Relaxed structures from a DFT study of these cases:
- W on Al's site in Ru2Al3 (I4/mmm)
- W on Ru's site in Ru2Al3 (I4/mmm)

They can include metastable forms and reference structures, such as a clean host or a free molecule. Learned potentials proposed many of the starting structures, and made any amorphous part.

A periodic cell (Al146Ru98W), relaxed in r2SCAN:
245
Lattice="0 0 -14.2891 -10.7692 -10.7692 7.1445 -10.7692 10.7692 7.1445" pbc="T T T"
Ru -1.529 -1.529 -12.773
Ru -1.529 1.529 -12.773
Al -3.091 -3.091 -11.504
Al -3.083 0 -11.499
Al -3.091 3.091 -11.504
Al 0 0 -11.446
Al -4.621 -4.621 -9.909
Al -1.552 -1.552 -9.904
Al -4.619 -1.541 -9.909
Al -4.619 1.541 -9.909
Al -1.552 1.552 -9.904
Al -4.621 4.621 -9.909
Ru -6.155 -6.155 -8.652
Ru -6.157 -3.078 -8.655
Ru -3.082 -3.082 -8.651
Ru -6.157 0 -8.655
Ru -3.08 0 -8.655
Ru 0 0 -8.668
Ru -6.157 3.078 -8.655
Ru -3.082 3.082 -8.651
Ru -6.155 6.155 -8.652
Al -7.695 -7.695 -7.145
Al -7.697 -4.616 -7.145
Al -4.619 -4.619 -7.145
Al -7.694 -1.54 -7.145
Al -4.621 -1.538 -7.145
Al -1.537 -1.537 -7.145
Al -7.694 1.54 -7.145
Al -4.621 1.538 -7.145
Al -1.537 1.537 -7.145
Al -7.697 4.616 -7.145
Al -4.619 4.619 -7.145
Al -7.695 7.695 -7.145
Ru -9.24 -9.24 -5.629
Ru -12.308 -6.166 -5.629
Ru -9.23 -6.166 -5.629
Ru -6.155 -6.155 -5.637
Ru -12.307 -3.082 -5.632
Ru -9.231 -3.082 -5.632
Ru -6.157 -3.078 -5.634
Ru -3.082 -3.082 -5.638
Ru -12.306 0 -5.635
Ru -9.232 0 -5.635
Ru -6.157 0 -5.634
Ru -3.08 0 -5.634
Ru 0 0 -5.621
Ru -12.307 3.082 -5.632
Ru -9.231 3.082 -5.632
Ru -6.157 3.078 -5.634
Ru -3.082 3.082 -5.638
Ru -12.308 6.166 -5.629
Ru -9.23 6.166 -5.629
Ru -6.155 6.155 -5.637
Ru -9.24 9.24 -5.629
Al -10.769 -7.686 -4.354
Al -7.678 -7.678 -4.359
Al -13.846 -4.617 -4.373
Al -10.769 -4.618 -4.373
Al -7.692 -4.617 -4.373
Al -4.621 -4.621 -4.38
Al -1.552 -1.552 -4.385
Al -13.845 -1.538 -4.373
Al -10.769 -1.538 -4.374
Al -7.694 -1.538 -4.373
Al -4.619 -1.541 -4.38
Al -13.845 1.538 -4.373
Al -10.769 1.538 -4.374
Al -7.694 1.538 -4.373
Al -4.619 1.541 -4.38
Al -1.552 1.552 -4.385
Al -13.846 4.617 -4.373
Al -10.769 4.618 -4.373
Al -7.692 4.617 -4.373
Al -4.621 4.621 -4.38
Al -10.769 7.686 -4.354
Al -7.678 7.678 -4.359
Al -9.218 -9.218 -2.76
Al -12.31 -6.15 -2.764
Al -9.228 -6.15 -2.764
Al -6.148 -6.148 -2.764
Al -15.386 -3.077 -2.771
Al -12.307 -3.076 -2.771
Al -9.231 -3.076 -2.771
Al -6.152 -3.077 -2.771
Al -3.091 -3.091 -2.785
Al -15.387 0 -2.772
Al -12.307 0 -2.77
Al -9.231 0 -2.77
Al -6.152 0 -2.772
Al -3.083 0 -2.79
Al 0 0 -2.843
Al -15.386 3.077 -2.771
Al -12.307 3.076 -2.771
Al -9.231 3.076 -2.771
Al -6.152 3.077 -2.771
Al -3.091 3.091 -2.785
Al -12.31 6.15 -2.764
Al -9.228 6.15 -2.764
Al -6.148 6.148 -2.764
Al -9.218 9.218 -2.76
Ru -10.769 -7.689 -1.51
Ru -7.687 -7.687 -1.506
Ru -13.847 -4.612 -1.511
Ru -10.769 -4.613 -1.511
Ru -7.691 -4.612 -1.511
Ru -4.614 -4.614 -1.508
Ru -16.935 -1.539 -1.515
Ru -13.851 -1.538 -1.512
Ru -10.769 -1.537 -1.509
Ru -7.688 -1.538 -1.512
Ru -4.603 -1.539 -1.515
Ru -1.529 -1.529 -1.516
Ru -16.935 1.539 -1.515
Ru -13.851 1.538 -1.512
Ru -10.769 1.537 -1.509
Ru -7.688 1.538 -1.512
Ru -4.603 1.539 -1.515
Ru -1.529 1.529 -1.516
Ru -13.847 4.612 -1.511
Ru -10.769 4.613 -1.511
Ru -7.691 4.612 -1.511
Ru -4.614 4.614 -1.508
Ru -10.769 7.689 -1.51
Ru -7.687 7.687 -1.506
Al -9.232 -9.232 0
Al -12.308 -6.148 0
Al -9.231 -6.148 0
Al -6.15 -6.15 0
Al -15.386 -3.072 0
Al -12.31 -3.075 0
Al -9.229 -3.075 0
Al -6.153 -3.072 0
Al -3.074 -3.074 0
Al -18.456 0 0
Al -15.386 0 0
Al -12.311 0 0
Al -9.227 0 0
Al -6.152 0 0
Al -3.083 0 0
W 0 0 0
Al -15.386 3.072 0
Al -12.31 3.075 0
Al -9.229 3.075 0
Al -6.153 3.072 0
Al -3.074 3.074 0
Al -12.308 6.148 0
Al -9.231 6.148 0
Al -6.15 6.15 0
Al -9.232 9.232 0
Ru -10.769 -7.689 1.51
Ru -7.687 -7.687 1.506
Ru -13.847 -4.612 1.511
Ru -10.769 -4.613 1.511
Ru -7.691 -4.612 1.511
Ru -4.614 -4.614 1.508
Ru -16.935 -1.539 1.515
Ru -13.851 -1.538 1.512
Ru -10.769 -1.537 1.509
Ru -7.688 -1.538 1.512
Ru -4.603 -1.539 1.515
Ru -16.935 1.539 1.515
Ru -13.851 1.538 1.512
Ru -10.769 1.537 1.509
Ru -7.688 1.538 1.512
Ru -4.603 1.539 1.515
Ru -13.847 4.612 1.511
Ru -10.769 4.613 1.511
Ru -7.691 4.612 1.511
Ru -4.614 4.614 1.508
Ru -10.769 7.689 1.51
Ru -7.687 7.687 1.506
Al -9.218 -9.218 2.76
Al -12.31 -6.15 2.764
Al -9.228 -6.15 2.764
Al -6.148 -6.148 2.764
Al -15.386 -3.077 2.771
Al -12.307 -3.076 2.771
Al -9.231 -3.076 2.771
Al -6.152 -3.077 2.771
Al -18.455 0 2.79
Al -15.387 0 2.772
Al -12.307 0 2.77
Al -9.231 0 2.77
Al -6.152 0 2.772
Al -15.386 3.077 2.771
Al -12.307 3.076 2.771
Al -9.231 3.076 2.771
Al -6.152 3.077 2.771
Al -12.31 6.15 2.764
Al -9.228 6.15 2.764
Al -6.148 6.148 2.764
Al -9.218 9.218 2.76
Al -10.769 -7.686 4.354
Al -7.678 -7.678 4.359
Al -13.846 -4.617 4.373
Al -10.769 -4.618 4.373
Al -7.692 -4.617 4.373
Al -16.919 -1.541 4.38
Al -13.845 -1.538 4.373
Al -10.769 -1.538 4.374
Al -7.694 -1.538 4.373
Al -16.919 1.541 4.38
Al -13.845 1.538 4.373
Al -10.769 1.538 4.374
Al -7.694 1.538 4.373
Al -13.846 4.617 4.373
Al -10.769 4.618 4.373
Al -7.692 4.617 4.373
Al -10.769 7.686 4.354
Al -7.678 7.678 4.359
Ru -9.24 -9.24 5.629
Ru -12.308 -6.166 5.629
Ru -9.23 -6.166 5.629
Ru -15.381 -3.078 5.634
Ru -12.307 -3.082 5.632
Ru -9.231 -3.082 5.632
Ru -18.459 0 5.634
Ru -15.382 0 5.634
Ru -12.306 0 5.635
Ru -9.232 0 5.635
Ru -15.381 3.078 5.634
Ru -12.307 3.082 5.632
Ru -9.231 3.082 5.632
Ru -12.308 6.166 5.629
Ru -9.23 6.166 5.629
Ru -9.24 9.24 5.629
Al -10.769 -7.687 7.145
Al -13.841 -4.616 7.145
Al -10.769 -4.617 7.145
Al -16.917 -1.538 7.145
Al -13.845 -1.54 7.145
Al -10.769 -1.542 7.145
Al -16.917 1.538 7.145
Al -13.845 1.54 7.145
Al -10.769 1.542 7.145
Al -13.841 4.616 7.145
Al -10.769 4.617 7.145
Al -10.769 7.687 7.145
Ru -15.381 -3.078 8.655
Ru -18.459 0 8.655
Ru -15.382 0 8.655
Ru -15.381 3.078 8.655
Al -16.919 -1.541 9.909
Al -16.919 1.541 9.909
Al -18.455 0 11.499

A periodic cell (Al146Ru98W), relaxed in r2SCAN:
245
Lattice="0 0 -14.2891 -10.7692 -10.7692 7.1445 -10.7692 10.7692 7.1445" pbc="T T T"
Ru -1.543 -1.534 -12.788
Ru -1.538 1.539 -12.774
Al -3.077 0.001 -11.511
Al -4.616 -4.615 -9.917
Al -4.616 -1.539 -9.917
Al -1.541 -1.536 -9.91
Al -4.614 1.538 -9.916
Al -1.538 1.539 -9.917
Al -4.616 4.616 -9.913
Ru -6.157 -6.155 -8.658
Ru -6.156 -3.077 -8.658
Ru -3.076 -3.077 -8.655
Ru -6.157 0.001 -8.658
Ru -3.08 0.003 -8.657
Ru 0 -0.001 -8.655
Ru -6.151 3.074 -8.652
Ru -6.173 6.155 -8.657
Al -4.62 -4.614 -7.152
Al -4.62 -1.539 -7.152
Al -1.545 -1.532 -7.151
Al -10.769 -10.757 -7.128
Al -10.769 -7.695 -7.142
Al -7.695 -7.693 -7.142
Al -7.694 -4.615 -7.145
Al -7.694 -1.538 -7.145
Al -10.769 1.541 -7.142
Al -7.695 1.54 -7.142
Al -4.621 1.544 -7.15
Al -10.769 4.603 -7.128
Al -7.675 4.598 -7.123
Al -4.617 4.618 -7.142
Al -10.769 7.692 -7.079
Ru -9.231 -9.231 -5.63
Ru -12.307 -6.153 -5.633
Ru -9.231 -6.153 -5.633
Ru -6.156 -6.156 -5.636
Ru -12.309 -3.077 -5.632
Ru -9.229 -3.077 -5.632
Ru -6.15 -3.077 -5.633
Ru -12.307 0 -5.633
Ru -9.231 0 -5.633
Ru -6.156 0.002 -5.636
Ru -3.09 0.013 -5.647
Ru -12.307 3.077 -5.63
Ru -9.231 3.077 -5.63
Ru -6.154 3.077 -5.63
Ru -3.079 3.079 -5.636
Ru -12.312 6.149 -5.644
Ru -9.226 6.149 -5.644
Ru -6.154 6.154 -5.63
Al -13.845 -7.69 -4.372
Al -10.769 -7.689 -4.371
Al -7.694 -7.69 -4.372
Al -13.847 -4.616 -4.375
Al -10.769 -4.614 -4.373
Al -7.691 -4.616 -4.375
Al -13.847 -1.538 -4.375
Al -10.769 -1.54 -4.373
Al -7.691 -1.538 -4.375
Al -4.624 -1.527 -4.384
Al -1.598 -1.479 -4.399
Al -13.845 1.537 -4.372
Al -10.769 1.535 -4.371
Al -7.694 1.537 -4.372
Al -4.624 1.547 -4.378
Al -1.549 1.547 -4.384
Al -13.847 4.615 -4.366
Al -10.769 4.621 -4.369
Al -7.692 4.615 -4.366
Al -13.841 7.692 -4.369
Al -10.769 7.692 -4.368
Al -7.698 7.692 -4.369
Al -10.769 10.764 -4.369
Al -9.231 -9.23 -2.772
Al -6.153 -6.154 -2.768
Al -12.308 -6.15 -2.77
Al -9.23 -6.15 -2.77
Al -15.389 -3.077 -2.773
Al -12.309 -3.077 -2.77
Al -9.229 -3.077 -2.77
Al -6.15 -3.077 -2.773
Al -3.102 -3.077 -2.802
Al -15.386 0 -2.768
Al -12.308 -0.004 -2.77
Al -9.23 -0.004 -2.77
Al -6.153 0 -2.768
Al -3.102 0.025 -2.769
Al -15.384 3.078 -2.772
Al -12.307 3.076 -2.772
Al -9.231 3.076 -2.772
Al -6.155 3.078 -2.772
Al -3.077 3.076 -2.768
Al -12.31 6.151 -2.766
Al -9.228 6.151 -2.766
Al -6.153 6.154 -2.772
Ru -13.847 -7.689 -1.513
Ru -10.769 -7.69 -1.514
Ru -7.691 -7.689 -1.513
Ru -13.853 -4.613 -1.511
Ru -10.769 -4.614 -1.51
Ru -7.685 -4.613 -1.511
Ru -16.942 -1.539 -1.513
Ru -13.853 -1.54 -1.511
Ru -10.769 -1.54 -1.51
Ru -7.685 -1.54 -1.511
Ru -4.596 -1.539 -1.513
Ru -16.92 1.541 -1.507
Ru -13.847 1.535 -1.513
Ru -10.769 1.536 -1.514
Ru -7.691 1.535 -1.513
Ru -4.618 1.541 -1.507
Ru -1.538 1.519 -1.513
Ru -13.849 4.612 -1.512
Ru -10.769 4.616 -1.51
Ru -7.689 4.612 -1.512
Ru -10.769 7.692 -1.488
Ru -7.693 7.692 -1.51
Al -12.307 -9.227 -0.007
Al -9.232 -9.227 -0.007
Al -12.308 -6.153 -0.001
Al -9.231 -6.153 -0.001
Al -6.153 -6.151 0.002
Al -18.449 -3.077 0.017
Al -15.387 -3.077 0.003
Al -12.308 -3.077 0.001
Al -9.23 -3.077 0.001
Al -6.151 -3.077 0.003
Al -3.09 -3.077 0.017
Al -18.444 0.017 0.021
Al -15.386 -0.003 0.002
Al -12.308 -0.001 -0.001
Al -9.231 -0.001 -0.001
Al -6.153 -0.003 0.002
Al -3.094 0.017 0.021
Al -15.391 3.071 -0.005
Al -12.307 3.073 -0.007
Al -9.232 3.073 -0.007
Al -6.148 3.071 -0.005
Al -3.074 3.076 0.002
Al -12.314 6.148 -0.007
Al -9.224 6.148 -0.007
Ru -10.769 -7.696 1.511
Ru -7.69 -7.69 1.508
Ru -13.846 -4.615 1.511
Ru -10.769 -4.617 1.512
Ru -7.693 -4.615 1.511
Ru -4.615 -4.615 1.515
Ru -19.996 -1.534 1.501
Ru -16.923 -1.539 1.515
Ru -13.846 -1.539 1.511
Ru -10.769 -1.537 1.512
Ru -7.693 -1.539 1.511
Ru -4.615 -1.539 1.515
Ru -16.923 1.538 1.515
Ru -13.848 1.536 1.508
Ru -10.769 1.542 1.511
Ru -7.69 1.536 1.508
Ru -4.615 1.538 1.515
Ru -13.859 4.603 1.498
Ru -10.769 4.618 1.51
Ru -7.68 4.603 1.498
Ru -4.613 4.613 1.508
Ru -13.844 7.692 1.51
Ru -7.695 7.692 1.51
Ru -10.769 10.767 1.51
Ru -10.769 7.692 1.632
Al -12.367 6.094 2.745
Al -9.171 6.094 2.745
Al -15.383 -6.153 2.773
Al -12.308 -6.155 2.77
Al -9.231 -6.155 2.77
Al -6.156 -6.153 2.773
Al -15.381 -3.077 2.773
Al -12.306 -3.077 2.771
Al -9.232 -3.077 2.771
Al -6.157 -3.077 2.773
Al -18.461 0.001 2.779
Al -15.383 -0.001 2.773
Al -12.308 0.001 2.77
Al -9.231 0.001 2.77
Al -6.156 -0.001 2.773
Al -15.393 3.068 2.767
Al -12.319 3.068 2.761
Al -9.22 3.068 2.761
Al -6.145 3.068 2.767
Al -15.393 6.143 2.761
Al -6.145 6.143 2.761
Al -10.769 -10.744 4.342
Al -10.769 4.59 4.342
W -10.769 7.692 4.329
Al -10.769 -7.696 4.372
Al -7.692 -7.693 4.376
Al -13.842 -4.616 4.374
Al -10.769 -4.617 4.374
Al -7.697 -4.616 4.374
Al -19.997 -1.536 4.379
Al -16.922 -1.539 4.373
Al -13.842 -1.538 4.374
Al -10.769 -1.537 4.374
Al -7.697 -1.538 4.374
Al -16.924 1.538 4.373
Al -13.846 1.539 4.376
Al -10.769 1.542 4.372
Al -7.692 1.539 4.376
Al -13.871 4.59 4.376
Al -7.667 4.59 4.376
Ru -15.381 -6.155 5.631
Ru -12.306 -6.161 5.634
Ru -9.233 -6.161 5.634
Ru -15.382 -3.077 5.631
Ru -12.306 -3.077 5.634
Ru -9.232 -3.077 5.634
Ru -18.458 0.003 5.632
Ru -15.381 0.001 5.631
Ru -12.306 0.007 5.634
Ru -9.233 0.007 5.634
Ru -15.387 3.074 5.637
Ru -12.307 3.096 5.632
Ru -9.232 3.096 5.632
Ru -15.365 6.155 5.632
Ru -12.29 6.172 5.614
Ru -9.249 6.172 5.614
Ru -12.29 9.213 5.614
Ru -9.249 9.213 5.614
Al -16.919 -4.614 7.137
Al -13.845 -4.615 7.144
Al -10.769 -4.616 7.146
Al -19.994 -1.532 7.138
Al -16.919 -1.539 7.137
Al -13.845 -1.538 7.144
Al -10.769 -1.538 7.146
Al -16.917 1.544 7.139
Al -13.843 1.54 7.147
Al -13.863 4.598 7.166
Ru -18.449 0.013 8.642
Ru -15.388 -3.077 8.656
Ru -15.382 0.002 8.653
Ru -15.384 3.077 8.659
Al -19.94 -1.479 9.89
Al -16.914 -1.527 9.905
Al -19.989 1.547 9.905
Al -16.914 1.547 9.911
Al -18.436 -3.077 11.487
Al -18.437 0.025 11.52
Ru -20.001 1.519 12.776

A periodic cell (Al147Ru97W), relaxed in r2SCAN:
245
Lattice="0 0 -14.2891 -10.7692 -10.7692 7.1445 -10.7692 10.7692 7.1445" pbc="T T T"
Ru -1.54 -1.537 -12.782
Ru -1.538 1.538 -12.773
Al -3.08 0.003 -11.515
Al -4.62 -4.612 -9.923
Al -4.62 -1.542 -9.923
Al -4.626 1.549 -9.925
Ru -6.153 -6.154 -8.659
Ru -6.146 -3.077 -8.655
Ru -6.153 0.001 -8.659
Ru -3.094 0.017 -8.68
Ru -6.153 3.076 -8.653
Ru -3.077 3.076 -8.659
Ru -6.152 6.154 -8.654
Al -1.685 -1.392 -7.161
Al -10.769 -10.764 -7.143
Al -10.769 -7.693 -7.143
Al -7.693 -7.691 -7.144
Al -7.692 -4.616 -7.145
Al -4.619 -4.616 -7.142
Al -7.692 -1.538 -7.145
Al -4.619 -1.538 -7.142
Al -10.769 1.539 -7.143
Al -7.693 1.537 -7.144
Al -4.621 1.544 -7.147
Al -10.769 4.611 -7.143
Al -7.691 4.614 -7.143
Al -4.614 4.616 -7.144
Ru -9.231 -9.231 -5.628
Ru -12.308 -6.152 -5.634
Ru -9.23 -6.152 -5.634
Ru -6.151 -6.152 -5.632
Ru -12.309 -3.077 -5.633
Ru -9.229 -3.077 -5.633
Ru -6.146 -3.077 -5.636
Ru -12.308 -0.001 -5.634
Ru -9.23 -0.001 -5.634
Ru -6.151 -0.001 -5.632
Ru -3.097 0.02 -5.614
Ru -12.307 3.077 -5.628
Ru -9.231 3.077 -5.628
Ru -6.154 3.077 -5.634
Ru -3.075 3.075 -5.632
Ru -12.309 6.152 -5.638
Ru -9.229 6.152 -5.638
Ru -6.154 6.155 -5.628
Al -13.846 -7.69 -4.375
Al -10.769 -7.688 -4.377
Al -7.692 -7.69 -4.375
Al -13.846 -4.614 -4.374
Al -10.769 -4.615 -4.373
Al -7.692 -4.614 -4.374
Al -4.619 -4.61 -4.366
Al -13.846 -1.539 -4.374
Al -10.769 -1.539 -4.373
Al -7.692 -1.539 -4.374
Al -4.619 -1.544 -4.366
Al -1.554 -1.523 -4.355
Al -13.846 1.536 -4.375
Al -10.769 1.534 -4.377
Al -7.692 1.536 -4.375
Al -4.626 1.55 -4.367
Al -13.849 4.612 -4.37
Al -10.769 4.621 -4.373
Al -7.689 4.612 -4.37
Al -13.841 7.692 -4.373
Al -10.769 7.692 -4.437
Al -7.697 7.692 -4.373
Al -10.769 10.764 -4.373
Al -12.304 -9.226 -2.779
Al -9.234 -9.226 -2.779
Al -15.383 -6.152 -2.768
Al -12.308 -6.154 -2.77
Al -9.231 -6.154 -2.77
Al -6.155 -6.152 -2.768
Al -15.382 -3.077 -2.765
Al -12.306 -3.077 -2.77
Al -9.232 -3.077 -2.77
Al -6.157 -3.077 -2.765
Al -3.078 -3.077 -2.764
Al -15.383 -0.001 -2.768
Al -12.308 0 -2.77
Al -9.231 0 -2.77
Al -6.155 -0.001 -2.768
Al -3.085 0.008 -2.766
Al 0 0.001 -2.764
Al -15.395 3.066 -2.78
Al -12.304 3.073 -2.779
Al -9.234 3.073 -2.779
Al -6.143 3.066 -2.78
Al -12.301 6.161 -2.77
Al -9.238 6.161 -2.77
Al -12.301 9.224 -2.77
Al -9.238 9.224 -2.77
Ru -10.769 -7.7 -1.511
Ru -7.692 -7.694 -1.514
Ru -13.845 -4.616 -1.51
Ru -10.769 -4.618 -1.51
Ru -7.694 -4.616 -1.51
Ru -4.617 -4.615 -1.51
Ru -16.921 -1.539 -1.51
Ru -13.845 -1.538 -1.51
Ru -10.769 -1.535 -1.51
Ru -7.694 -1.538 -1.51
Ru -4.617 -1.539 -1.51
Ru -1.541 -1.536 -1.51
Ru -16.922 1.539 -1.509
Ru -13.847 1.54 -1.514
Ru -10.769 1.546 -1.511
Ru -7.692 1.54 -1.514
Ru -4.616 1.539 -1.509
Ru -1.538 1.54 -1.51
Ru -13.863 4.598 -1.535
Ru -10.769 4.629 -1.515
Ru -7.675 4.598 -1.535
Ru -4.617 4.615 -1.514
Ru -13.832 7.692 -1.515
Ru -7.706 7.692 -1.515
Ru -10.769 10.755 -1.515
Ru -10.769 7.692 -1.264
Al -12.308 -9.227 0.002
Al -9.23 -9.227 0.002
Al -12.308 -6.154 -0.001
Al -9.23 -6.154 -0.001
Al -6.155 -6.153 0.001
Al -18.457 -3.077 0.002
Al -15.385 -3.077 0.002
Al -12.308 -3.077 0
Al -9.231 -3.077 0
Al -6.153 -3.077 0.002
Al -3.082 -3.077 0.002
Al -18.46 0.002 0.002
Al -15.383 -0.001 0.001
Al -12.308 0 -0.001
Al -9.23 0 -0.001
Al -6.155 -0.001 0.001
Al -3.079 0.002 0.002
Al -15.39 3.071 -0.002
Al -12.308 3.073 0.002
Al -9.23 3.073 0.002
Al -6.148 3.071 -0.002
Al -3.076 3.078 0.001
Al -12.454 6.008 -0.016
Al -9.085 6.008 -0.016
W -10.769 7.692 1.191
Ru -10.769 -7.7 1.508
Ru -7.694 -7.695 1.512
Ru -13.845 -4.616 1.511
Ru -10.769 -4.617 1.511
Ru -7.694 -4.616 1.511
Ru -4.615 -4.615 1.516
Ru -19.998 -1.537 1.507
Ru -16.924 -1.539 1.516
Ru -13.845 -1.538 1.511
Ru -10.769 -1.537 1.511
Ru -7.694 -1.538 1.511
Ru -4.615 -1.539 1.516
Ru -16.923 1.539 1.51
Ru -13.845 1.541 1.512
Ru -10.769 1.546 1.508
Ru -7.694 1.541 1.512
Ru -4.616 1.539 1.51
Ru -13.866 4.596 1.531
Ru -10.769 4.646 1.529
Ru -7.672 4.596 1.531
Ru -4.618 4.617 1.512
Ru -13.815 7.692 1.529
Ru -7.723 7.692 1.529
Ru -10.769 10.738 1.529
Al -12.303 -9.227 2.778
Al -9.236 -9.227 2.778
Al -15.382 -6.154 2.769
Al -12.307 -6.154 2.771
Al -9.232 -6.154 2.771
Al -6.157 -6.154 2.769
Al -15.38 -3.077 2.768
Al -12.307 -3.077 2.771
Al -9.231 -3.077 2.771
Al -6.158 -3.077 2.768
Al -18.459 0.003 2.774
Al -15.382 0 2.769
Al -12.307 0 2.771
Al -9.232 0 2.771
Al -6.157 0 2.769
Al -15.396 3.066 2.778
Al -12.303 3.073 2.778
Al -9.236 3.073 2.778
Al -6.143 3.066 2.778
Al -12.323 6.139 2.79
Al -9.216 6.139 2.79
Al -13.845 -7.691 4.376
Al -10.769 -7.689 4.379
Al -7.694 -7.691 4.376
Al -16.919 -4.612 4.366
Al -13.846 -4.615 4.374
Al -10.769 -4.614 4.375
Al -7.692 -4.615 4.374
Al -16.919 -1.542 4.366
Al -13.846 -1.538 4.374
Al -10.769 -1.54 4.375
Al -7.692 -1.538 4.374
Al -16.912 1.549 4.364
Al -13.845 1.537 4.376
Al -10.769 1.535 4.379
Al -7.694 1.537 4.376
Al -13.854 4.607 4.378
Al -10.769 4.615 4.38
Al -7.684 4.607 4.378
Al -10.769 7.692 4.403
Al -7.692 7.692 4.38
Ru -9.231 -9.229 5.635
Ru -12.308 -6.152 5.635
Ru -9.231 -6.152 5.635
Ru -15.392 -3.077 5.634
Ru -12.311 -3.077 5.635
Ru -9.228 -3.077 5.635
Ru -18.445 0.017 5.609
Ru -15.386 0.001 5.63
Ru -12.308 -0.001 5.635
Ru -9.231 -0.001 5.635
Ru -15.385 3.076 5.636
Ru -12.307 3.075 5.635
Ru -9.231 3.075 5.635
Ru -12.31 6.151 5.634
Ru -9.228 6.151 5.634
Al -16.92 -4.616 7.147
Al -13.846 -4.616 7.144
Al -10.769 -4.615 7.145
Al -16.92 -1.538 7.147
Al -13.846 -1.538 7.144
Al -10.769 -1.538 7.145
Al -19.854 -1.392 7.128
Al -16.917 1.544 7.142
Al -13.845 1.537 7.145
Al -13.848 4.614 7.147
Al -10.769 7.692 7.135
Ru -15.392 -3.077 8.653
Ru -18.442 0.02 8.675
Ru -15.387 -0.001 8.657
Ru -15.385 3.077 8.655
Al -16.919 -4.61 9.923
Al -19.985 -1.523 9.935
Al -16.919 -1.544 9.923
Al -16.912 1.55 9.922
Al -18.453 0.008 11.523
Ru -19.997 -1.536 12.779
